Relaxed structures from a DFT study of gaseous GaH2(NiPr2); name: (diisopropylamido)dihydridogallium

They can include metastable forms and fragments. An ion may have rearranged or come apart. Learned potentials proposed many of the starting structures.

The neutral form of GaH2(NiPr2) (6 C, 1 Ga, 16 H and 1 N atoms, singlet), relaxed in ωB97X-D3(BJ):
24
pbc="F F F"
Ga 1.169 1.845 1.057
H 2.384 2.418 0.259
H 0.691 2.379 2.448
C 0.357 0.835 -2.068
C 0.507 -0.164 -0.916
C 1.894 -0.813 -0.917
N 0.206 0.46 0.378
C -0.931 -0.086 1.128
C -2.262 0.1 0.39
C -0.713 -1.546 1.54
H -0.653 1.272 -2.072
H 0.534 0.353 -3.043
H 1.084 1.657 -1.963
H -0.23 -0.966 -1.083
H 1.976 -1.549 -0.103
H 2.097 -1.324 -1.873
H 2.677 -0.051 -0.77
H -0.993 0.505 2.057
H -2.425 1.162 0.15
H -2.288 -0.471 -0.553
H -3.104 -0.249 1.009
H -1.547 -1.904 2.166
H 0.22 -1.65 2.115
H -0.65 -2.211 0.664

The cation of GaH2(NiPr2) (6 C, 1 Ga, 16 H and 1 N atoms, charge +1, doublet), relaxed in ωB97X-D3(BJ):
24
pbc="F F F"
Ga -1.467 1.157 1.039
H -1.263 1.068 2.564
H -2.434 1.84 0.051
C 1.237 2.093 0.061
C 1.253 0.567 0.003
C 2.044 -0.059 1.168
N -0.112 0.09 0.079
C -0.497 -1.163 -0.54
C -1.665 -1.753 0.246
C -0.858 -0.878 -2.011
H 2.259 2.497 0.032
H 0.799 2.446 1.016
H 0.677 2.526 -0.782
H 1.688 0.216 -0.948
H 3.091 0.272 1.102
H 1.637 0.264 2.138
H 2.028 -1.158 1.123
H 0.374 -1.84 -0.515
H -2.54 -1.072 0.222
H -2.006 -2.694 -0.206
H -1.389 -1.959 1.291
H -0.013 -0.433 -2.556
H -1.723 -0.2 -2.079
H -1.121 -1.827 -2.5

The anion of GaH2(NiPr2) (6 C, 1 Ga, 16 H and 1 N atoms, charge -1, doublet), relaxed in ωB97X-D3(BJ):
24
pbc="F F F"
Ga 1.422 2.071 0.225
H 2.677 1.893 -0.786
H 1.836 2.34 1.771
C -0.069 0.306 -2.213
C 0.263 -0.441 -0.91
C 1.541 -1.279 -1.086
N 0.375 0.445 0.234
C -0.638 0.308 1.26
C -2.071 0.594 0.772
C -0.571 -1.048 1.987
H -1.006 0.873 -2.102
H -0.172 -0.389 -3.068
H 0.73 1.029 -2.445
H -0.565 -1.157 -0.738
H 1.728 -1.876 -0.179
H 1.472 -1.961 -1.954
H 2.403 -0.609 -1.23
H -0.405 1.08 2.016
H -2.111 1.592 0.309
H -2.395 -0.146 0.019
H -2.799 0.561 1.603
H -1.298 -1.1 2.818
H 0.441 -1.201 2.394
H -0.791 -1.885 1.302

The neutral form of GaH(NiPr2) (6 C, 1 Ga, 15 H and 1 N atoms, doublet), relaxed in ωB97X-D3(BJ):
23
pbc="F F F"
Ga 1.181 0.166 -2.272
H 2.477 -0.739 -2.51
C -0.505 2.241 -0.185
C -0.788 0.736 -0.214
C -1.99 0.415 -1.107
N 0.398 -0.021 -0.623
C 0.969 -0.958 0.351
C 1.488 -0.249 1.608
C 0.003 -2.097 0.701
H -1.383 2.811 0.161
H 0.343 2.462 0.48
H -0.246 2.598 -1.197
H -1.05 0.429 0.813
H -1.779 0.709 -2.15
H -2.894 0.956 -0.781
H -2.203 -0.665 -1.096
H 1.843 -1.417 -0.145
H 2.219 0.528 1.337
H 0.669 0.231 2.168
H 1.977 -0.966 2.286
H -0.314 -2.626 -0.21
H 0.483 -2.823 1.377
H -0.9 -1.72 1.209

The cation of GaH(NiPr2) (6 C, 1 Ga, 15 H and 1 N atoms, charge +1, singlet), relaxed in ωB97X-D3(BJ):
23
pbc="F F F"
Ga 1.663 0.048 1.315
H 2.851 0.081 2.255
C -0.955 1.839 -0.894
C 0.277 0.939 -0.907
C 1.578 1.732 -0.818
N 0.29 0.008 0.229
C -0.785 -0.954 0.506
C -0.37 -1.698 1.772
C -1.024 -1.895 -0.671
H -0.997 2.431 0.035
H -0.928 2.532 -1.748
H -1.882 1.253 -0.974
H 0.291 0.351 -1.841
H 1.605 2.335 0.114
H 1.701 2.447 -1.643
H 2.462 1.063 -0.867
H -1.711 -0.392 0.719
H -0.238 -0.999 2.625
H 0.563 -2.273 1.599
H -1.119 -2.431 2.103
H -1.825 -2.61 -0.428
H -1.338 -1.344 -1.569
H -0.11 -2.462 -0.911

The anion of GaH(NiPr2) (6 C, 1 Ga, 15 H and 1 N atoms, charge -1, singlet), relaxed in ωB97X-D3(BJ):
23
pbc="F F F"
Ga 1.846 -0.947 -1.782
H 1.225 0.015 -3.061
C 0.031 2.005 -0.913
C -0.491 0.609 -0.542
C -1.552 0.145 -1.553
N 0.591 -0.358 -0.409
C 0.74 -0.945 0.91
C 1.116 0.076 2
C -0.472 -1.788 1.349
H -0.79 2.742 -1
H 0.741 2.36 -0.148
H 0.563 1.948 -1.876
H -1.01 0.715 0.432
H -1.079 0.019 -2.54
H -2.38 0.874 -1.643
H -1.971 -0.826 -1.245
H 1.594 -1.643 0.824
H 2.034 0.609 1.706
H 0.32 0.826 2.148
H 1.293 -0.418 2.973
H -0.673 -2.567 0.597
H -0.292 -2.279 2.323
H -1.382 -1.172 1.452
